Relaxed crystal structures

Br (Cmce), relaxed in r2SCAN+D3:
{"group": "Cmce", "cell": {"a": 6.865, "b": 4.195, "c": 8.693}, "sites": [["Br", "8f", 0, 0.1432, 0.1164]]}

Br (Immm), relaxed in r2SCAN+D3:
{"group": "Immm", "cell": {"a": 2.57, "b": 3.411, "c": 6.896}, "sites": [["Br", "2a", 0, 0, 0]]}

Br (I4/mmm), relaxed in r2SCAN+D3:
{"group": "I4/mmm", "cell": {"a": 2.841, "c": 7.055}, "sites": [["Br", "2a", 0, 0, 0]]}

Br (I41/amd), relaxed in r2SCAN+D3:
{"group": "I4_1/amd", "origin": 2, "cell": {"a": 7.524, "c": 4.03}, "sites": [["Br", "8c", 0, 0, 0]]}

Br (R-3m), relaxed in r2SCAN+D3:
{"group": "R-3m", "cell": {"a": 4.703, "c": 4.262}, "sites": [["Br", "3a", 0, 0, 0]]}

Br (Pm-3m), relaxed in r2SCAN+D3:
{"group": "Pm-3m", "cell": {"a": 3.058}, "sites": [["Br", "1a", 0, 0, 0]]}

Br (Cmcm), relaxed in r2SCAN+D3:
{"group": "Cmcm", "cell": {"a": 6.682, "b": 4.718, "c": 8.099}, "sites": [["Br", "4a", 0, 0, 0], ["Br", "4c", 0, 0.327, 0.25]]}

Br (Pm-3n), relaxed in r2SCAN+D3:
{"group": "Pm-3n", "cell": {"a": 5.604}, "sites": [["Br", "6c", 0.25, 0, 0.5]]}

Br (Cmcm), relaxed in r2SCAN+D3:
{"group": "Cmcm", "cell": {"a": 6.832, "b": 4.172, "c": 17.744}, "sites": [["Br", "4a", 0, 0, 0], ["Br", "8f", 0, 0.2717, 0.1306], ["Br", "4c", 0, 0.5906, 0.25]]}

Br (Fm-3m), relaxed in r2SCAN+D3:
{"group": "Fm-3m", "cell": {"a": 4.661}, "sites": [["Br", "4a", 0, 0, 0]]}
